Relaxed structures: amorphous C85H15 at 2.559 g/cm³

A learned potential made each cell by melting and quenching, and DFT then relaxed it at 0 K.

A cell of the glass, at a fixed density (C93H16), relaxed in r2SCAN+rVV10:
109
Lattice="9.0259 0 0 0 9.0259 0 0 0 9.0259" pbc="T T T"
C 2.402 0.024 0.142
C 1.547 5.161 0.207
C 4.943 5.176 0.247
C 7.826 2.594 0.342
C 3.771 0.615 0.35
C 8.869 3.484 0.386
H 0.609 6.963 0.438
C 7.774 7.421 0.372
C 8.431 8.661 0.384
C 6.353 4.964 0.539
C 2.592 7.52 0.459
H 6.447 3.921 0.809
C 3.99 4.385 0.798
C 6.188 1.226 1.24
C 7.237 2.084 1.506
H 0.187 1.221 1.579
C 7.302 6.904 1.61
C 8.98 0.162 1.657
C 4.011 1.204 1.719
C 0.174 3.932 1.678
C 1.092 4.982 1.654
C 6.498 5.79 1.73
H 1.02 8.793 1.692
H 3.601 6.279 1.841
C 3.015 7.194 1.901
C 4.119 3.713 2.05
H 3.709 7.963 2.231
C 5.259 0.956 2.266
H 2.324 2.483 2.336
C 3.403 2.384 2.468
C 7.574 2.493 2.765
C 8.516 3.493 2.815
C 1.172 5.788 2.796
C 7.47 7.658 2.755
C 8.206 8.796 2.836
C 5.68 5.548 2.86
C 2.013 6.958 2.936
C 4.767 4.493 3.05
H 1.253 0.989 3.171
C 5.421 1.31 3.703
C 7.03 1.804 3.929
C 3.818 2.044 3.936
C 0.338 5.429 3.902
C 5.684 6.528 3.893
C 6.661 7.457 3.868
C 8.604 4.259 3.973
C 7.88 0.433 4.124
C 2.08 7.641 4.099
C 1.294 1.35 4.191
H 1.149 2.428 4.161
C 4.16 4.461 4.371
C 3.082 8.654 4.508
C 2.735 1.065 4.672
C 3.691 3.259 4.762
C 4.584 6.758 4.806
C 6.798 8.551 4.839
C 5.428 0.279 4.868
C 0.166 6.311 4.949
C 4.318 8.227 4.854
C 0.09 0.713 5.009
C 7.811 3.922 5.059
C 7.337 2.51 5.248
C 3.843 5.631 5.152
C 1.198 7.312 5.197
C 2.799 3.104 5.834
C 0.71 8.588 5.822
C 8.263 6.098 5.926
C 5.322 1.289 6.046
C 8.526 1.716 5.965
C 7.608 4.867 6.047
C 6.141 2.378 6.12
H 1.659 9.005 6.114
C 2.806 1.714 6.303
C 1.994 4.106 6.3
C 2.752 5.456 6.284
C 6.974 8.092 6.26
C 1.9 6.658 6.412
C 4.109 1.178 6.92
C 8.015 7.177 6.91
H 3.873 0.107 6.962
C 0.436 2.314 6.953
C 0.203 8.07 7.138
C 0.895 3.73 7.193
H 4.197 4.307 7.207
C 6.969 4.506 7.235
C 6.184 8.565 7.155
C 1.682 1.533 7.251
C 6.366 3.161 7.364
C 8.334 1.432 7.46
H 5.231 6.362 7.488
C 1.298 7.096 7.517
C 3.528 5.077 7.591
H 5.467 3.311 7.935
C 0.003 0.175 8.155
C 7.145 2.069 8.192
C 4.454 6.09 8.197
C 7.591 6.635 8.235
C 1.482 0.64 8.321
C 7.076 5.361 8.334
C 4.42 1.593 8.376
C 0.601 4.228 8.437
C 5.806 8.833 8.371
H 4.155 2.611 8.603
H 2.577 3.391 8.663
C 5.966 1.215 8.779
C 3.897 7.321 8.787
C 2.853 4.428 8.854
C 1.486 6.661 8.919
C 4.611 8.418 8.99

A cell of the glass, at a fixed density (C98H18), relaxed in r2SCAN+rVV10:
116
Lattice="9.1877 0 0 0 9.1877 0 0 0 9.1877" pbc="T T T"
C 2.022 3.71 0.066
H 8.791 8.126 0.348
C 5.912 5.833 0.419
C 4.586 6.077 0.36
H 0.266 0.677 0.463
C 1.161 2.447 0.52
C 7.843 7.619 0.504
C 4.675 2.162 0.648
C 5.874 0.037 0.75
H 1.98 1.813 0.9
C 8.119 6.23 1.096
C 2.999 3.838 1.196
C 5.342 1.178 1.387
C 4.227 3.344 1.4
C 7.237 3.596 1.366
C 1.511 5.737 1.41
C 6.897 8.359 1.439
C 3.905 6.743 1.482
H 8.697 0.349 1.638
C 6.665 5.937 1.645
C 0.428 2.843 1.75
C 2.478 6.828 1.726
C 0.145 6.169 2.018
C 8.243 3.04 2.098
C 2.208 4.482 2.269
C 6.475 4.539 2.298
C 7.882 9.179 2.252
C 6.274 7.208 2.366
C 4.734 7.317 2.445
C 5.051 3.844 2.591
H 7.456 0.89 2.654
C 1.126 3.536 2.679
C 1.897 7.658 2.679
C 5.541 1.438 2.772
C 0.429 7.364 2.953
H 5.918 0.633 3.354
C 5.427 2.618 3.392
C 4.136 8.096 3.434
C 8.485 8.348 3.36
C 2.751 8.473 3.433
C 2.963 4.873 3.479
C 0.043 5.996 3.518
C 8.14 3.366 3.595
C 4.316 4.684 3.572
C 7.192 4.612 3.679
C 7.083 7.27 3.673
C 0.423 3.617 4.003
C 7.824 5.977 4.056
C 2.346 0.425 4.157
C 8.945 0.335 4.296
C 0.99 0.998 4.287
C 7.437 2.304 4.468
C 0.786 5.081 4.516
C 4.972 8.493 4.496
C 2.265 5.326 4.575
C 6.213 7.854 4.72
C 0.977 2.43 4.76
C 6.083 2.854 4.752
C 4.98 4.989 4.752
C 3.371 1.019 4.922
C 7.793 1.079 4.895
C 6.301 4.349 4.889
C 4.569 0.357 5.275
H 1.209 7.294 5.288
C 7.986 5.931 5.608
C 3.106 2.179 5.685
C 2.952 5.847 5.687
C 1.816 2.771 5.78
C 4.308 5.598 5.806
C 0.228 5.522 5.866
C 6.905 8.162 5.855
C 5.5 2.413 6.052
H 8.301 2.984 6.091
C 6.994 0.436 6.162
C 7.067 4.806 6.172
C 0.931 6.809 6.242
C 7.904 7.292 6.194
H 2.571 8.606 6.213
C 5.519 0.946 6.328
C 4.119 2.775 6.325
C 9.093 7.765 6.681
H 6.106 2.868 6.829
C 8.083 3.75 6.824
C 2.275 6.584 6.831
C 1.533 3.625 6.892
C 0.264 4.493 7.036
H 1.666 1.135 7.089
C 4.897 5.731 7.127
C 2.805 8.015 7.089
C 8.037 0.676 7.222
H 3.885 7.995 7.19
C 9.165 9.084 7.17
C 6.189 5.304 7.274
C 3.85 3.095 7.702
C 1.153 0.536 7.839
C 5.081 0.875 7.812
C 2.442 3.454 7.898
C 7.693 3.045 8.095
H 4.404 3.955 8.08
C 2.589 5.871 8.14
H 6.069 8.217 8.061
C 8.16 1.669 8.335
C 3.959 5.89 8.286
C 2.15 8.681 8.321
C 0.22 5.205 8.382
C 4.473 1.963 8.475
C 6.779 5.189 8.619
C 5.657 9.069 8.583
H 7.424 7.49 8.7
C 0.428 1.416 8.863
H 1.628 7.938 8.934
C 8.253 5.535 8.976
H 2.913 9.12 8.97
C 7.148 3.756 9.107
C 1.521 5.232 9.129
H 7.514 1.326 9.152

A cell of the glass, at a fixed density (C93H16), relaxed in r2SCAN+rVV10:
109
Lattice="9.0259 0 0 0 9.0259 0 0 0 9.0259" pbc="T T T"
H 4.488 6.227 0.039
C 7.465 6.938 0.072
C 5.998 1.316 0.29
C 3.767 8.171 0.348
C 7.013 0.448 0.409
C 6.7 3.804 0.462
H 1.353 2.102 0.61
C 0.617 6.255 0.707
C 2.106 6.336 0.813
C 8.738 7.275 0.756
H 4.697 8.395 0.846
H 1.601 0.113 0.863
C 1.243 3.168 0.865
C 3.733 3.398 0.877
C 8.123 4.221 0.884
C 6.095 2.578 1.145
H 5.555 6.368 1.117
C 8.073 0.641 1.33
H 2.507 5.472 1.347
C 6.598 6.32 1.396
C 2.803 7.596 1.43
C 6.96 4.86 1.545
C 8.763 8.5 1.549
C 4.744 2.836 1.63
C 2.504 3.465 1.621
H 2.605 1.696 1.704
C 0.006 3.33 1.73
C 1.924 8.748 1.848
C 8.252 1.942 2.219
C 2.678 0.876 2.385
C 6.877 2.551 2.51
H 4.162 6.308 2.454
C 3.787 7.317 2.463
C 0.691 8.487 2.59
C 4.616 8.428 2.849
C 4.016 0.733 2.937
C 6.883 4.157 2.909
C 6.661 7.033 2.88
C 4.653 2.139 3.039
C 0.259 4.096 3.024
C 2.548 3.54 3.054
C 5.957 8.37 3.106
H 7.712 7.087 3.18
H 4.758 4.513 3.27
C 8.858 1.507 3.496
C 0.387 0.311 3.697
C 6.078 1.912 3.726
C 1.479 4.116 3.721
C 8.142 4.429 3.685
C 5.724 4.706 3.738
C 2.842 1.246 3.803
C 3.47 2.687 3.896
C 5.872 6.208 3.941
H 4.866 6.563 3.939
H 1.868 7.005 3.94
C 6.382 0.397 4.028
H 8.763 2.178 4.335
C 2.757 6.785 4.545
H 3.412 7.591 4.826
C 1.065 0.082 4.961
C 2.297 0.602 4.973
C 6.389 2.745 5
C 8.207 4.931 5.023
C 5.863 4.12 5.136
C 7.013 0.011 5.189
C 1.67 4.639 5.168
C 2.822 5.65 5.26
C 6.28 6.471 5.436
C 3.588 3.015 5.453
C 7.315 7.622 5.598
C 0.345 5.211 5.689
C 6.903 5.107 5.768
H 1.483 2.601 5.921
C 4.609 4.033 6.027
C 3.078 0.703 6.145
C 7.602 1.012 6.065
C 7.149 2.357 6.06
C 2.176 3.426 6.053
C 8.552 7.447 6.142
C 3.967 1.766 6.19
C 3.921 5.378 6.301
C 5.014 6.506 6.348
C 0.479 8.6 6.252
C 8.73 0.73 6.761
C 0.166 6.258 6.855
C 1.6 8.175 7.149
C 4.806 1.945 7.227
C 7.592 3.268 7.203
C 7.209 4.772 7.207
C 2.763 0.045 7.332
C 4.898 7.344 7.377
C 4.965 3.409 7.481
C 1.505 6.884 7.46
C 0.329 1.657 7.608
C 2.266 3.857 7.559
C 3.13 5.048 7.687
C 8.896 2.897 7.826
C 5.737 8.463 7.834
H 1.309 1.406 7.98
C 6.351 3.881 8.031
C 8.149 5.728 7.955
C 5.02 0.85 8.215
C 2.612 6.288 8.324
C 3.725 3.816 8.381
C 3.566 0.26 8.46
C 0.911 3.829 8.491
C 3.955 7 8.49
C 6.786 8.238 8.661
C 0.006 5.042 8.983

A cell of the glass, at a fixed density (C93H16), relaxed in r2SCAN+rVV10:
109
Lattice="9.0259 0 0 0 9.0259 0 0 0 9.0259" pbc="T T T"
H 4.976 1.57 0.183
C 7.262 4.858 0.24
C 5.598 2.427 0.328
C 3.548 6.851 0.347
C 3.372 8.297 0.262
C 7.683 1.077 0.508
H 2.39 4.035 0.571
C 6.657 0.002 0.683
C 6.655 6.15 0.702
C 0.404 7.618 0.691
C 2.891 1.953 0.843
C 0.394 6.155 0.824
C 6.888 2.309 1.046
C 5.257 3.743 0.957
H 0.651 1.478 1.174
C 2.804 3.367 1.331
C 6.857 3.862 1.275
H 0.308 3.645 1.446
C 8.859 0.845 1.562
C 3.347 8.769 1.594
C 3.622 6.463 1.7
C 0.398 8.471 1.818
C 2.938 1.024 1.93
C 4.147 3.883 1.899
C 6.834 6.465 2.033
C 6.15 8.805 2.022
C 0.655 5.615 2.095
C 0.691 4.151 2.345
C 3.623 7.668 2.446
C 4.039 5.252 2.537
C 6.834 1.939 2.582
C 2.002 3.517 2.574
H 5.1 5.533 2.577
H 4.387 3.198 2.719
C 6.982 4.18 2.7
C 6.549 7.667 2.663
C 8.28 1.501 2.793
C 5.883 0.871 2.901
C 7.015 5.482 3.024
C 0.874 7.882 3.021
H 0.029 3.932 3.157
C 0.82 6.461 3.154
C 2.71 1.418 3.3
C 6.641 3.08 3.471
C 2.482 2.75 3.671
C 4.051 7.701 3.739
H 0.84 0.976 3.826
C 0.04 1.676 3.861
C 5.168 0.917 4.069
C 3.82 5.318 4.089
C 6.753 7.476 4.077
C 1.63 8.291 4.216
C 6.723 6.029 4.347
C 2.612 0.411 4.448
C 4.147 8.94 4.524
H 1.894 5.305 4.554
H 5.716 5.676 4.57
C 1.069 6.016 4.575
C 4.082 6.585 4.556
H 7.607 0.261 4.7
C 6.43 2.908 4.833
C 0.081 2.527 5.02
C 2.92 3.101 5.027
C 7.252 8.312 4.983
C 8.651 3.873 5.129
C 8.946 5.184 5.104
C 5.798 1.595 5.237
C 3.659 4.311 5.158
C 1.664 7.307 5.161
C 7.527 5.525 5.483
C 7.262 3.921 5.671
C 2.284 0.835 5.965
C 4.186 7.012 5.969
C 4.505 8.623 5.991
C 2.849 2.213 6.124
C 5.739 0.566 6.282
C 0.131 1.998 6.277
C 2.653 7.362 6.309
C 4.245 4.548 6.436
C 7.55 7.913 6.361
H 8.627 8.057 6.397
C 0.883 0.858 6.607
C 7.4 6.394 6.718
H 2.015 5.393 6.769
C 3.118 8.826 6.753
H 6.338 2.696 7.022
C 4.623 5.938 6.959
C 7.144 3.415 7.079
C 6.871 0.004 7.299
C 2.194 6.324 7.321
C 3.357 2.486 7.398
C 8.331 2.476 7.453
C 4.232 3.579 7.477
C 6.115 5.953 7.493
C 8.646 6.06 7.623
C 0.861 6.844 7.661
C 0.313 0.299 7.764
C 8.03 1.045 8.035
C 6.496 4.485 8.025
C 3.183 0.145 8.219
H 9.002 2.956 8.189
C 3.451 6.02 8.192
C 0.551 8.083 8.39
C 3.085 1.548 8.53
C 5.292 3.721 8.521
H 3.353 5.008 8.539
C 6.409 8.3 8.575
C 6.199 6.884 8.667
C 8.623 5.431 8.85

A cell of the glass, at a fixed density (C93H16), relaxed in r2SCAN+rVV10:
109
Lattice="9.0259 0 0 0 9.0259 0 0 0 9.0259" pbc="T T T"
C 3.032 6.895 0.236
C 0.079 2.04 0.268
C 8.835 8.642 0.267
C 0.996 3.061 0.392
C 2.772 5.329 0.434
C 4.245 7.746 0.387
C 1.259 5.336 0.539
C 7.247 3.72 0.679
C 7.847 2.354 0.921
H 5.163 3.253 0.884
C 0.758 6.699 0.879
H 5.067 5.545 1.071
C 6.064 8.833 1.249
C 0.614 4.223 1.278
C 8.192 4.656 1.253
C 2.069 7.305 1.339
H 3.099 0.545 1.353
H 3.13 5.113 1.427
C 5.957 3.693 1.486
H 1.99 8.374 1.47
C 8.282 8.398 1.514
C 5.019 7.937 1.599
C 7.193 1.704 1.92
C 5.413 5.05 1.974
C 7.806 5.807 1.958
C 8.803 6.983 2.016
C 7.193 0.222 2.126
C 3.22 0.957 2.344
H 0.447 1.598 2.297
C 6.206 2.612 2.465
C 6.517 5.873 2.531
C 2.509 2.108 2.696
C 2.139 6.601 2.724
C 0.848 3.794 2.797
C 1.062 2.278 2.858
C 4.232 4.811 2.906
C 4.597 8.031 3.036
C 2.837 5.405 3.092
H 6.96 8.988 3.149
C 0.802 7.204 3.213
C 3.924 0.246 3.298
C 4.331 3.571 3.502
H 7.794 3.552 3.466
C 5.439 2.645 3.574
C 8.717 4.047 3.733
C 2.086 4.231 3.729
C 3.027 2.997 3.761
C 6.337 6.535 3.765
H 8.51 5.082 3.888
C 5.178 7.323 4.083
C 0.631 8.266 4.09
H 8.402 6.447 4.234
C 0.634 2.046 4.459
C 7.451 6.853 4.492
C 5.389 1.633 4.631
C 4.108 0.861 4.66
H 3.205 6.438 4.72
C 8.445 8.923 4.67
C 8.461 1.305 4.805
C 1.697 8.916 4.828
C 1.746 1.234 4.904
C 3.039 1.919 4.913
C 0.282 3.481 5
C 1.532 4.358 5.157
C 7.512 8.054 5.216
C 6.255 1.51 5.632
C 7.598 2.088 5.593
C 1.355 5.802 5.602
C 2.577 6.666 5.564
C 5.043 7.683 5.555
C 2.554 8.207 5.766
C 4.007 8.791 5.764
C 8.203 3.3 6.016
C 3.14 2.61 6.184
C 2.344 3.691 6.248
C 6.441 8.156 6.223
C 0.527 6.17 6.594
C 4.674 6.632 6.565
C 5.995 0.533 6.706
C 3.3 6.323 6.821
C 4.485 0.378 7.07
C 7.871 4.219 7.052
H 3.265 5.271 7.071
H 1.982 4.064 7.183
C 8.42 5.511 7.21
C 6.781 7.027 7.241
C 1.979 8.382 7.237
C 5.712 6.085 7.29
C 3.792 1.77 7.361
C 1.04 7.236 7.512
H 7.69 0.963 7.887
C 6.148 2.505 7.919
C 4.827 2.68 7.859
C 2.527 7.13 7.874
C 1.682 0.641 8.043
C 6.618 1.068 7.958
C 5.62 4.825 7.957
C 6.8 3.861 8.072
C 2.575 1.707 8.201
C 4.449 4.014 8.163
C 7.886 6.57 8.166
C 4.726 8.663 8.434
H 0.909 5.124 8.554
C 0.114 7.345 8.67
C 0.449 0.774 8.785
C 3.214 4.106 8.784
C 2.306 2.937 8.894
C 5.904 0.222 8.964
H 7.326 6.189 9.016
